Relaxed structures: TiY on amorphous ZrO2

The learned potential PET-MAD made the oxide and the electrode by melting and quenching. DFT then relaxed the atoms toward forces of 0.1 eV/Å.

A periodic stack of oxide and electrode (O84Ti24Y24Zr42), relaxed in r2SCAN:
174
Lattice="10.5 0 0 0 10.5 0 0 0 25.211" pbc="T T T"
Zr 1.571 6.19 0.397
Zr 9.981 9.293 0.404
O 3.615 7.514 0.614
O 8.542 7.425 0.662
Zr 10.415 2.415 0.757
Zr 7.266 1.026 0.952
O 3.653 0.296 1.055
O 5.529 2.593 1.068
O 0.818 4.351 1.065
O 0.542 0.495 1.315
O 0.655 7.77 1.332
O 8.382 2.814 1.368
Zr 6.892 4.309 1.642
O 5.329 5.783 1.667
O 5.686 8.608 1.697
O 8.314 9.782 1.658
O 2.893 2.594 1.939
O 2.496 6.033 2.326
Zr 7.515 7.96 2.318
Zr 2.196 0.179 2.486
O 8.051 5.739 2.584
O 2.977 8.822 2.741
O 6.387 0.916 2.818
Zr 4.409 7.309 2.77
Zr 1.749 4.137 2.957
Zr 4.775 2.371 3.11
O 0.399 2.676 3.311
O 6.118 3.776 3.372
Zr 1.411 7.582 3.497
O 0.744 9.567 3.544
O 0.438 5.649 3.876
O 6.167 7.329 3.947
O 8.953 7.912 3.913
O 9.085 0.691 4.131
O 3.151 0.957 4.086
O 3.401 3.833 4.16
Zr 8.972 5.827 4.319
O 3.163 7.165 4.605
Zr 7.084 0.632 4.717
O 8.778 3.91 4.912
O 5.582 9.649 5.037
O 5.405 1.825 5.09
Zr 9.911 9.469 5.057
Zr 10.004 2.285 5.177
O 0.781 7.922 5.543
Zr 4.09 0.259 5.72
O 7.962 9.543 5.892
Zr 6.477 7.949 5.974
O 7.979 1.874 6.136
Zr 3.325 3.629 6.133
O 7.713 6.108 6.074
O 1.223 3.035 6.238
O 10.436 0.483 6.384
Zr 7.27 3.833 6.473
Zr 2.559 7.469 6.566
O 5.204 4.035 6.945
O 2.684 5.399 6.934
O 4.746 7.498 6.916
O 2.927 9.564 6.916
O 3.514 1.764 7.028
Y 8.427 0.32 7.789
Y 1.565 0.958 7.862
Y 0.937 4.42 8.107
Y 8.595 6.397 8.233
Y 4.88 5.755 8.406
Y 4.814 2.418 8.823
Y 4.39 9.088 8.872
Y 8.296 3.339 9.542
Ti 7.391 8.515 9.889
Ti 6.461 0.499 10.086
Y 0.028 8.756 10.079
Ti 2.309 2.952 10.648
Ti 0.031 1.434 10.754
Y 2.624 6.824 10.766
Ti 2.429 0.098 10.947
Ti 6.835 5.869 10.892
Ti 4.63 4.055 11.493
Y 10.059 5.186 11.502
Ti 8.311 10.368 11.847
Ti 5.851 9.105 11.874
Ti 4.631 1.274 12.033
Ti 7.01 2.576 12.05
Ti 8.406 7.649 12.497
Ti 0.333 10.315 12.789
Ti 2.158 1.733 13.119
Y 4.916 6.547 13.05
Ti 0.706 7.607 13.286
Ti 7.633 5.095 13.535
Y 2.19 4.748 13.614
Y 9.45 2.441 13.786
Y 3.227 9.3 13.752
Y 5.178 3.275 14.391
Y 6.747 0.2 14.654
Ti 9.392 9.128 14.77
Ti 9.542 6.452 14.914
Ti 7.075 7.456 14.972
Ti 0.973 0.739 15.431
Ti 3.704 0.971 15.502
Y 0.61 3.893 16.367
Y 4.458 5.875 16.355
Y 1.462 8.158 16.654
Y 7.726 4.712 16.839
Ti 3.361 3.084 17.13
Ti 5.647 1.747 17.23
O 3.292 7.197 17.691
Y 4.837 9.004 17.653
Ti 2.168 0.764 17.845
Y 9.469 1.299 17.871
Y 8.562 8.327 17.853
O 9.513 3.652 18.092
O 6.851 3.1 18.253
O 1.63 4.58 18.625
O 0.34 7.766 18.601
O 5.267 0.423 18.703
Zr 10.413 5.767 18.824
O 8.363 6.091 18.891
O 3.147 2.221 19
O 6.673 8.581 19.104
O 0.709 1.203 19.378
Zr 5.054 3.511 19.374
Zr 3.197 6.012 19.424
Zr 6.371 6.465 19.452
O 9.086 9.687 19.686
O 8.318 1.643 19.756
Zr 8.269 3.592 19.847
Zr 0.764 9.549 19.778
Zr 6.915 0.135 19.922
Zr 1.561 3.054 20.186
O 4.62 7.292 20.293
Zr 3.741 0.529 20.366
O 10.161 4.462 20.508
O 3.449 4.179 20.626
O 6.567 4.629 20.625
O 5.548 1.826 20.776
O 2.333 6.358 21.345
O 2.202 9.618 21.335
O 0.084 8.073 21.402
O 5.253 9.898 21.354
O 2.466 1.692 21.494
Zr 8.973 9.23 21.794
O 8.429 3.287 21.937
O 7.362 7.938 21.986
O 7.575 0.337 22.081
Zr 5.262 7.976 22.093
O 10.28 0.456 22.273
O 1.382 3.843 22.255
Zr 3.207 4.623 22.638
Zr 1.734 7.783 22.64
Zr 10.074 4.711 22.698
Zr 5.633 1.074 22.819
O 8.2 5.581 22.826
O 5.075 5.718 22.759
Zr 6.599 4.149 22.852
Zr 1.778 0.538 23.09
Zr 8.858 1.669 23.121
O 4.648 3.033 23.145
O 3.698 8.488 23.236
O 3.801 0.591 23.761
O 0.199 6.305 23.831
O 9.026 8.844 23.84
O 7.034 2.341 23.876
O 2.66 6.278 23.865
Zr 7.868 7.154 24.015
O 9.849 3.272 24.11
O 1.179 9.329 24.124
O 5.934 7.734 24.258
O 1.624 1.945 24.61
O 6.173 0.048 24.786
O 6.66 5.046 24.808
Zr 4.724 6.048 24.928
O 9.133 0.862 24.994
O 3.473 4.37 24.95
Zr 4.512 9.334 25.081
Zr 3.636 2.292 25.162

A periodic stack of oxide and electrode (O84Ti24Y24Zr42), relaxed in r2SCAN:
174
Lattice="10.5 0 0 0 10.5 0 0 0 25.1017" pbc="T T T"
O 2.648 8.845 0.005
O 5.593 9.659 0.066
Zr 6.928 0.854 0.195
Zr 6.811 5.115 0.329
Zr 1.937 3.283 0.363
O 2.968 1.393 0.589
O 7.018 3.122 0.784
Zr 9.431 8.966 0.799
Zr 9.095 3.091 1.017
O 0.36 2.044 1.265
O 0.347 4.522 1.288
O 2.968 6.797 1.505
O 0.123 7.186 1.507
O 8.414 0.766 1.765
O 5.719 1.075 1.894
O 8.404 5.048 1.889
O 8.045 8.187 1.93
O 3.244 3.625 1.981
O 0.409 9.808 1.963
Zr 2.075 8.593 2.134
O 5.73 5.302 2.161
Zr 3.844 1.617 2.518
O 3.551 9.947 2.518
Zr 3.788 5.52 2.875
Zr 10.431 0.989 3.047
Zr 10.448 5.77 3.063
Zr 7.156 1.107 3.513
O 1.906 1.504 3.47
O 8.99 2.482 3.497
O 6.158 2.948 3.604
Zr 7.155 4.709 3.578
O 1.768 5.476 3.827
O 4.467 7.281 3.911
Zr 7.849 8.413 3.861
O 6.245 9.757 3.924
O 9.695 7.33 4.14
O 2.051 8.373 4.096
O 8.834 10.248 4.126
O 4.245 1.276 4.549
O 9.165 4.806 4.455
O 7.06 6.62 4.479
Zr 4.283 9.224 4.459
O 4.158 4.668 4.715
O 0.162 1.001 5.204
Zr 2.208 1.417 5.519
O 7.246 1.674 5.623
Zr 5.311 2.93 5.603
Zr 9.418 2.933 5.673
O 0.88 3.341 5.715
O 6.615 4.536 5.685
Zr 5.283 6.386 5.774
Zr 2.356 4.76 5.9
O 2.815 9.95 5.912
Zr 8.883 6.348 5.962
Zr 1.586 7.991 6.085
O 8.279 8.413 6.08
O 5.231 8.576 6.293
Zr 9.3 10.206 6.267
O 3.294 2.918 6.397
O 0.506 6.232 6.444
O 3.171 6.664 6.4
O 8.94 4.408 7.035
O 0.289 9.189 7.136
O 9.294 1.607 7.338
Y 4.003 9.826 7.839
Y 6.962 8.29 7.925
Y 7.067 1.375 7.952
Y 6.907 4.836 8.116
Ti 4.027 3.063 8.287
Y 0.056 5.197 8.511
Y 3.411 6.324 8.7
Y 10.384 1.731 9.302
Y 0.72 8.799 9.371
Ti 3.352 1.401 10.088
Ti 5.722 0.004 10.429
Ti 2.014 3.71 10.427
Y 8.599 6.642 10.717
Ti 3.44 9.504 10.977
Y 5.416 7.287 11.159
Y 7.22 2.858 11.319
Ti 4.463 3.858 11.363
Ti 10.089 4.174 11.437
Ti 1.369 6.164 11.428
Y 8.599 10.205 11.554
Ti 1.44 0.734 11.804
Ti 4.267 1.132 12.667
Ti 2.391 3.188 13.126
Ti 6.497 5.44 13.072
Ti 10.132 2.208 13.155
Ti 3.645 5.65 13.152
Y 2.308 8.431 13.457
Y 9.452 7.507 13.698
Ti 0.468 4.924 13.958
Y 6.023 9.179 13.964
Ti 5.074 3.436 14.136
Ti 7.632 1.676 14.211
Ti 8.488 4.272 14.241
Ti 9.493 10.447 14.501
Y 1.915 0.706 14.899
Ti 4.99 6.093 15.361
Ti 2.24 6.288 15.6
Ti 9.994 2.587 15.71
Y 7.558 7.097 16.321
Y 2.545 3.686 16.445
Ti 3.749 8.349 16.413
Ti 10.184 5.27 16.739
Y 0.627 8.499 16.658
Y 4.705 0.884 16.762
Y 7.134 3.6 16.959
Y 8.184 10.431 17.251
O 6.647 1.419 17.632
O 0.235 3.526 17.645
O 4.172 9.424 18.035
O 7.825 8.365 18.243
Y 4.813 5.59 18.441
Y 0.594 1.409 18.508
O 2.966 4.304 18.669
Zr 1.7 6.053 18.671
O 8.318 3.075 18.885
Zr 5.875 8.745 18.909
O 5.596 3.629 19.111
Zr 9.325 7.249 19.14
O 0.751 8.016 19.082
O 9.396 0.084 19.202
Zr 2.548 9.107 19.401
Zr 3.756 2.706 19.616
Zr 6.788 1.997 19.654
O 3.221 7.071 19.725
O 2.442 0.848 19.776
Zr 9.756 4.16 19.796
O 5.803 6.974 19.797
O 6.737 10.373 19.953
O 8.645 5.878 20.415
O 0.276 2.366 20.545
O 1.113 5.069 20.585
O 4.478 9.149 20.62
O 5.24 2.02 21.145
Zr 8.665 10.211 21.066
O 9.415 8.287 21.256
O 1.62 9.428 21.308
O 7.936 1.548 21.504
Zr 4.543 7.11 21.49
O 2.841 2.885 21.561
Zr 1.647 1.099 21.657
O 8.816 3.898 21.705
Zr 5.328 0.047 21.817
O 4.127 5.083 21.855
O 10.228 0.446 22.337
Zr 2.01 4.69 22.327
O 6.517 6.891 22.297
Zr 8.169 5.651 22.438
Zr 0.584 8.032 22.36
O 6.948 9.557 22.381
O 2.456 6.933 22.553
O 3.352 0.427 22.734
Zr 9.459 2.367 22.791
O 10.31 6.055 22.775
Zr 4.934 3.301 22.856
O 4.548 8.416 23.192
O 0.927 2.968 23.387
O 6.53 4.405 23.411
O 5.534 1.381 23.767
Zr 6.572 8.207 23.972
O 3.534 3.624 24.145
O 0.017 8.18 24.266
O 9.07 4.356 24.426
O 8.652 1.77 24.473
O 1.818 5.42 24.488
O 8.06 6.684 24.478
Zr 3.362 7.012 24.544
Zr 3.824 10.427 24.612
O 8.035 9.618 24.667
Zr 10.314 5.98 24.867
O 5.315 6.558 24.88

A periodic stack of oxide and electrode (O84Ti24Y24Zr42), relaxed in r2SCAN:
174
Lattice="10.5 0 0 0 10.5 0 0 0 25.0818" pbc="T T T"
Zr 4.176 0.511 0.055
O 2.513 2.221 0.069
Zr 3.76 4.075 0.317
Zr 7.317 9.723 0.313
Zr 7.309 2.475 0.431
O 5.198 2.439 0.502
O 9.098 3.487 0.489
O 6.888 7.635 0.457
O 5.359 5.338 0.56
O 1.131 8.032 0.719
O 2.357 5.43 0.896
O 0.339 0.812 1.067
O 2.579 10.147 1.051
O 8.213 0.851 1.291
O 5.694 0.092 1.601
O 7.878 5.64 1.745
O 8.785 9.023 1.67
O 0.763 3.206 1.952
Zr 5.563 6.789 1.986
Zr 2.195 1.485 2.213
O 4.276 8.284 2.186
O 7.06 2.98 2.414
O 3.429 3.378 2.43
O 10.337 5.658 2.441
Zr 2.092 8.527 2.506
Zr 8.894 7.243 2.629
Zr 9.563 0.14 2.678
Zr 5.172 2.029 2.699
Zr 9.15 3.984 2.656
Zr 1.751 4.76 3.078
O 6.815 8.002 3.208
O 0.098 8.187 3.215
O 2.398 6.671 3.338
O 1.195 10.392 3.28
O 3.836 0.557 3.492
Zr 5.453 9.605 3.614
O 9.258 2.027 3.703
O 5.397 5.934 3.767
O 6.543 0.767 4.105
O 8.018 4.528 4.335
O 1.959 2.027 4.457
O 0.151 4.177 4.483
O 8.947 9.907 4.547
O 5.184 2.894 4.74
O 8.727 7.042 4.71
O 3.899 8.804 4.762
Zr 7.344 2.541 4.92
O 2.748 4.767 5.012
Zr 2.485 10.371 5.049
Zr 6.507 6.86 5.117
Zr 10.418 8.644 5.247
Zr 2.767 6.939 5.363
Zr 0.01 2.205 5.479
Zr 3.418 2.968 5.652
O 6.348 8.96 5.67
Zr 9.433 5.354 5.762
O 0.614 0.152 5.949
O 0.647 6.702 5.853
O 8.973 3.38 6.336
O 4.733 6.803 6.309
Zr 7.841 10.314 6.37
O 3.585 0.769 6.65
O 2.238 8.702 6.729
O 7.332 5.962 6.787
O 6.821 1.646 6.954
O 1.403 2.651 7.01
O 9.292 8.654 7.09
Y 4.465 8.939 7.161
O 4.034 3.588 7.51
Y 5.176 5.41 8.047
Y 1.285 0.615 8.065
Y 0.878 7.509 8.08
Y 8.268 2.872 8.322
Y 4.965 1.608 8.502
Y 7.978 7.316 8.509
Y 2.006 4.066 8.594
Ti 10.047 5.54 10.137
Ti 3.449 7.315 10.059
Ti 5.493 9.149 10.219
Y 8.776 10.169 10.304
Ti 2.85 10.018 10.496
Ti 7.783 4.599 10.934
Y 10.287 2.552 11.037
Ti 0.88 8.161 11.02
Ti 5.157 3.751 11.185
Ti 5.93 6.616 11.404
Ti 2.683 2.287 11.507
Ti 8.639 7.423 11.774
Ti 4.807 0.892 11.949
Ti 7.209 1.853 11.945
Y 2.331 5.238 11.876
Ti 3.932 8.512 12.428
Ti 0.942 0.126 12.585
Ti 6.604 9.294 12.631
Ti 6.695 4.251 13.406
Y 9.744 4.953 13.394
Ti 8.995 9.501 13.529
Ti 4.196 3.054 13.724
Ti 4.578 5.873 13.777
Ti 9.182 1.802 13.916
Y 1.128 7.856 13.924
Ti 7.112 7.008 14.073
Ti 3.139 0.56 14.243
Ti 1.314 2.596 14.361
Y 6.263 0.992 14.988
Ti 0.532 0.226 15.171
Y 4.545 8.447 15.526
Y 2.207 5.193 16.059
Y 9.179 6.323 16.407
Y 5.774 4.68 16.451
Y 8.818 9.705 16.788
Y 9.847 2.85 17.086
Y 2.863 1.925 17.23
Y 1.696 8.76 17.439
O 1.523 6.498 17.785
O 3.946 8.357 17.84
O 3.531 4.268 17.864
O 9.602 4.966 18.161
Y 6.278 7.598 18.176
O 6.603 3.526 18.38
O 2.363 0.098 18.589
O 4.744 1.652 18.701
O 10.305 8.884 18.719
Zr 3.508 6.406 18.805
O 0.545 2.372 18.937
Zr 4.409 10.121 18.915
Y 7.157 1.421 19.211
Zr 0.375 0.364 19.323
Zr 7.79 5.021 19.275
Zr 4.771 3.701 19.455
Zr 0.162 6.563 19.495
O 6.373 9.675 19.541
Zr 8.383 8.851 19.952
O 2.093 7.633 20.094
O 7.187 7.016 20.18
Zr 10.145 3.469 20.546
O 9.146 0.33 20.564
O 3.803 5.37 20.621
O 0.973 5.08 20.675
O 6.217 4.339 21.013
O 3.957 10.273 20.972
O 9.732 7.632 21.069
O 3.9 2.817 21.174
O 1.387 10.266 21.16
Zr 5.575 6.459 21.277
O 6.59 1.348 21.434
O 1.421 2.692 21.725
Zr 2.467 8.393 21.887
Zr 2.666 1.127 21.985
Zr 2.474 4.454 22.026
O 7.613 9.311 22.041
O 9.094 2.73 22.087
O 4.597 8.074 22.107
Zr 5.643 10.017 22.242
Zr 5.718 2.939 22.504
Zr 8.808 0.844 22.55
O 2.395 6.443 22.897
O 7.25 6.659 22.935
Zr 8.998 7.844 22.906
O 4.541 1.256 23.12
O 0.71 8.236 23.242
O 4.087 4.11 23.388
O 2.604 10.117 23.523
O 0.143 1.111 23.625
O 6.899 3.885 23.924
O 1.113 4.341 23.862
O 7.306 1.076 23.97
O 9.116 9.537 24.12
O 5.546 9.642 24.222
O 9.493 6.382 24.346
Zr 1.107 6.379 24.503
Zr 7.448 5.741 24.717
Zr 0.888 9.84 24.665
Zr 0.443 2.713 24.919

A periodic stack of oxide and electrode (O84Ti24Y24Zr42), relaxed in r2SCAN:
174
Lattice="10.5 0 0 0 10.5 0 0 0 25.0188" pbc="T T T"
Zr 7.434 5.218 0.042
Zr 6.89 8.782 0.074
O 7.82 0.068 0.227
O 8.414 3.043 0.187
Zr 6.576 1.868 0.266
Zr 4.007 5.872 0.389
O 1.95 6.135 0.606
O 3.814 7.881 1.029
O 10.228 1.349 1.08
O 8.018 7.353 1.157
O 0.321 3.872 1.25
O 10.197 9.166 1.35
O 2.425 10.307 1.519
O 5.043 1.603 1.689
O 3.304 4.293 1.673
O 5.926 9.198 1.882
O 7.894 4.661 2.007
O 5.351 6.098 2.015
O 0.022 6.647 2.116
O 7.482 1.803 2.284
Zr 9.171 2.949 2.318
Zr 1.407 5.167 2.394
Zr 0.773 0.189 2.508
Zr 9.088 7.974 2.762
Zr 3.865 2.714 2.855
Zr 4.489 7.841 2.963
Zr 6.415 0.255 3.147
O 2.08 1.851 3.313
Zr 6.642 5.324 3.416
O 8.103 9.625 3.519
O 2.666 7.359 3.628
O 10.027 1.539 3.71
O 10.296 4.249 3.782
O 5.155 3.933 4.03
O 0.085 9.203 3.968
O 8.063 6.702 4.096
O 2.4 4.424 4.228
O 4.964 1.394 4.291
O 5.225 9.247 4.319
O 5.32 6.58 4.57
O 7.68 4.015 4.715
Zr 1.012 2.879 4.862
O 7.421 1.086 5.021
Zr 9.197 0.006 5.179
Zr 1.458 8.05 5.317
O 2.411 9.878 5.271
Zr 6.268 2.691 5.498
Zr 3.902 5.157 5.611
Zr 9.13 5.223 5.625
Zr 4.241 0.097 5.766
Zr 6.447 7.853 5.792
O 0.143 1.35 6.136
O 10.495 6.759 6.077
O 0.098 3.997 6.449
O 2.737 6.707 6.372
O 7.935 9.238 6.368
O 7.781 6.481 6.641
O 5.341 4.095 6.714
Ti 1.459 0.189 6.84
O 5.193 9.14 6.863
O 5.377 1.389 6.989
Y 9.368 8.034 7.626
Y 1.303 5.459 7.751
Y 3.765 2.61 7.94
Y 9.857 2.443 8.023
Y 3.897 7.815 8.062
Y 6.739 10.409 8.067
Y 6.536 5.472 8.151
Y 1.387 9.549 9.479
Ti 9.069 0.096 10.111
Ti 9.16 4.988 10.086
Y 6.855 2.736 10.346
Y 3.974 4.916 10.514
Ti 0.228 7.102 10.525
Y 1.806 1.948 10.724
Ti 8.335 7.677 10.725
Ti 5.945 8.481 10.774
Ti 4.379 0.059 10.9
Ti 1.104 4.889 11.324
Ti 6.722 5.829 11.497
Y 2.898 7.826 11.785
Ti 4.585 2.395 12.306
Y 7.2 0.238 12.414
Y 9.589 2.595 12.395
Ti 9.308 5.658 12.581
Y 0.069 9.62 12.707
Ti 2.83 0.435 13.281
Ti 4.901 9.148 13.312
Y 2.238 3.483 13.912
Y 4.352 5.918 13.937
Y 7.641 7.734 13.901
Ti 0.911 6.703 14.086
Y 7.012 3.788 14.531
Ti 5.234 1.299 14.608
Ti 2.703 8.436 14.961
Ti 10.191 4.383 15.126
Ti 0.215 1.648 15.203
Ti 8.019 0.783 15.421
Y 10.306 9.242 16.167
Y 5.884 9.29 16.41
Y 2.982 0.713 16.522
Ti 4.465 3.422 16.623
Ti 1.669 6.274 16.709
Y 8.528 6.103 16.92
Ti 6.24 1.709 16.977
Y 5.013 6.341 16.993
Ti 8.902 2.873 17.14
Ti 1.43 3.377 17.131
O 10.379 2.898 18.447
O 6.84 6.06 18.433
O 10.265 9.677 18.355
O 2.603 0.406 18.633
O 7.412 2.107 18.573
O 4.705 4.22 18.558
O 1.56 6.546 18.731
O 6.126 9.406 18.65
Zr 8.025 0.004 18.824
O 9.516 6.56 18.848
O 4.443 7.374 18.884
Zr 0.62 1.053 18.952
O 2.051 4.073 18.998
Zr 6.804 4.032 19.126
Zr 10.482 4.789 19.242
Zr 3.426 2.439 19.42
Zr 3.937 9.517 19.407
Zr 0.21 8.07 19.508
Zr 3.417 5.64 19.587
Zr 6.503 7.55 19.766
O 8.34 8.702 19.873
O 9.347 1.007 20.14
O 2.074 8.915 20.228
O 8.54 4.23 20.381
O 4.33 0.727 20.564
O 1.655 1.821 20.633
O 5.43 5.872 20.837
O 6.317 2.994 20.928
O 7.08 0.168 21.091
O 5.061 8.657 21.114
O 3.478 3.892 21.196
O 0.354 5.208 21.263
O 2.936 6.708 21.351
O 10.418 8.4 21.517
Zr 8.174 1.967 21.56
O 7.657 7.009 21.621
Zr 8.418 9.081 21.958
Zr 8.863 5.317 22.085
Zr 5.354 0.173 22.333
Zr 1.964 8.368 22.255
Zr 2.101 5.121 22.377
Zr 2.292 1.695 22.501
Zr 5.238 7.076 22.523
Zr 5.35 3.648 22.593
O 9.391 3.221 22.675
O 9.036 0.357 22.788
O 2.951 10.222 22.797
O 4.203 2.011 23.046
O 7.113 4.748 22.999
O 6.562 8.936 23.04
O 6.666 1.802 23.165
O 1.137 6.675 23.272
O 4.1 5.258 23.399
O 1.674 3.504 23.505
O 3.664 7.895 23.538
O 0.781 1.187 23.792
O 9.025 8.461 23.984
O 9.339 5.617 24.226
O 1.172 8.978 24.268
Zr 10.4 2.947 24.445
O 6.023 6.749 24.502
O 5.112 10.338 24.514
Zr 9.889 10.296 24.577
Zr 3.292 9.503 24.913
O 5.822 3.83 24.996
Zr 0.149 7.199 24.993

A periodic stack of oxide and electrode (O84Ti24Y24Zr42), relaxed in r2SCAN:
174
Lattice="10.5 0 0 0 10.5 0 0 0 24.9603" pbc="T T T"
Zr 2.016 2.363 0.159
Zr 9.646 0.221 0.559
O 3.317 3.877 0.628
Zr 2.231 8.016 0.578
Zr 7.197 2.718 0.77
Zr 9.794 5.442 0.767
O 6.192 6.724 1.037
O 6.008 9.488 1.038
O 3.14 0.859 1.137
O 0.868 9.519 1.054
O 0.769 3.896 1.287
O 3.625 6.372 1.342
O 0.932 6.501 1.317
O 0.561 1.459 1.589
O 8.581 4.082 1.78
O 5.824 4.187 1.765
O 8.688 9.397 1.884
O 8.464 1.38 1.954
O 5.943 1.595 1.954
Zr 4.854 8.008 2.122
Zr 2.282 5.053 2.178
O 8.874 6.601 2.198
Zr 1.914 0.129 2.613
O 2.802 8.667 2.649
Zr 7.095 5.72 2.746
Zr 7.012 10.389 2.694
Zr 10.002 2.672 2.985
Zr 5.309 2.925 3.465
O 3.373 3.928 3.536
Zr 9.149 8.13 3.483
O 5.323 9.403 3.65
O 5.257 6.497 3.676
O 0.29 9.57 3.779
O 3.884 1.433 3.87
O 1.234 1.747 3.923
O 0.213 4.311 3.913
O 2.289 6.227 3.979
O 6.987 4.104 4.107
O 6.307 1.24 4.464
O 7.94 9.479 4.528
O 9.297 1.605 4.637
O 7.928 6.588 4.635
Zr 1.909 8.181 4.7
O 0.013 7.296 4.837
O 2.41 10.236 4.795
Zr 6.326 7.926 4.971
Zr 2.734 2.571 5.199
Zr 4.418 10.378 5.25
Zr 3.909 5.64 5.293
Zr 0.38 0.364 5.44
O 4.759 3.628 5.54
Zr 0.612 5.511 5.509
O 3.894 8.136 5.567
Zr 7.637 0.754 5.869
Zr 7.548 4.823 5.974
O 2.256 4.376 6.115
O 5.873 6.145 6.113
O 6.128 9.707 6.34
O 7.645 2.801 6.534
O 3.861 1.407 6.588
O 1.205 1.895 6.602
O 9.489 4.905 6.712
O 1.117 9.327 6.823
O 9.392 0.38 6.936
Y 5.534 2.729 7.506
Y 9.725 2.651 7.586
Y 2.691 7.818 7.786
Ti 5.533 6.195 8.009
Y 2.488 0.862 8.335
Y 2.618 4.461 8.433
Y 9.959 9.457 8.496
Y 5.912 9.611 8.528
Y 9.537 5.909 8.864
Ti 6.869 4.587 9.873
Ti 7.117 7.207 10.093
Ti 4.523 5.897 10.478
Ti 0.211 3.88 10.568
Ti 0.739 1.163 10.826
Y 4.702 1.912 10.823
Y 8.239 1.989 10.759
Ti 1.96 6.206 10.775
Y 3.691 8.944 11.137
Ti 2.599 3.808 11.947
Y 10.335 8.351 11.851
Y 7.143 9.691 11.942
Ti 8.46 5.547 12.297
Ti 5.697 4.332 12.388
Ti 6.096 7.046 12.571
Ti 0.102 2.831 12.824
Ti 0.818 5.593 13.123
Y 2.295 0.541 13.369
Ti 3.751 6.075 13.373
Ti 7.996 3.204 13.593
Y 9.211 0.391 14.146
Ti 2.312 8.018 14.099
Y 5.572 1.29 14.173
Ti 5.234 8.688 14.345
Ti 3.898 3.789 14.511
Ti 7.964 7.765 14.515
Ti 6.628 5.259 14.583
Ti 0.025 7.672 15.06
Ti 9.495 5.084 15.165
Ti 1.851 5.464 15.532
Y 1.066 2.618 15.566
Y 3.549 9.932 16.546
Y 7.32 2.996 16.765
Y 4.99 6.65 16.859
Y 6.788 10.081 17.093
Y 0.063 9.998 17.238
Ti 1.492 7.366 17.512
Y 8.749 6.973 17.711
O 1.457 2.657 17.753
Y 3.636 3.421 17.753
O 3.416 7.851 17.885
O 2.138 0.018 18.111
Zr 0.367 4.401 18.232
O 7.249 1.315 18.453
O 8.293 4.01 18.632
O 6.644 6.809 18.598
O 4.905 10.127 18.587
O 9.917 0.785 18.905
O 4.503 5.174 18.851
O 0.463 6.308 18.995
Zr 6.464 4.744 19.351
Zr 1.328 1.437 19.467
Zr 2.778 6.136 19.517
Zr 3.162 9.107 19.636
Zr 5.425 1.347 19.7
O 3.386 2.16 19.742
Zr 8.66 2.191 19.783
O 8.778 8.085 19.794
O 10.481 3.129 19.901
Zr 0.267 8.005 20.308
Zr 6.756 7.863 20.424
O 1.312 9.893 20.365
O 6.739 2.926 20.502
O 4.687 7.706 20.677
O 6.956 9.908 20.761
O 7.034 5.776 21.058
O 2.531 4.676 21.19
O 2.123 7.314 21.36
O 1.422 1.69 21.554
O 3.451 9.798 21.612
O 8.985 1.301 21.698
O 4.977 1.76 21.705
O 10.187 6.329 21.656
Zr 3.211 2.805 21.922
O 10.357 9.175 22.211
Zr 8.461 9.843 22.168
O 8.399 3.745 22.254
O 7.622 7.874 22.393
Zr 1.618 10.335 22.453
Zr 1.404 5.587 22.587
Zr 8.502 5.81 22.603
Zr 3.923 7.955 22.625
Zr 6.357 2.982 22.667
Zr 10.032 2.677 22.971
O 4.599 4.003 23.014
O 1.595 3.502 23.333
O 5.424 9.264 23.41
O 3.169 1.42 23.594
O 5.349 6.728 23.601
O 10.145 4.866 23.735
O 2.586 6.63 23.834
O 0.521 0.962 23.938
O 2.726 9.259 23.938
O 6.15 1.632 24.21
O 8.256 9.806 24.17
O 6.788 4.271 24.315
O 8.923 2.19 24.548
O 8.46 6.651 24.487
Zr 6.851 8.06 24.465
Zr 4.532 0.103 24.613
Zr 4.921 5.134 24.896
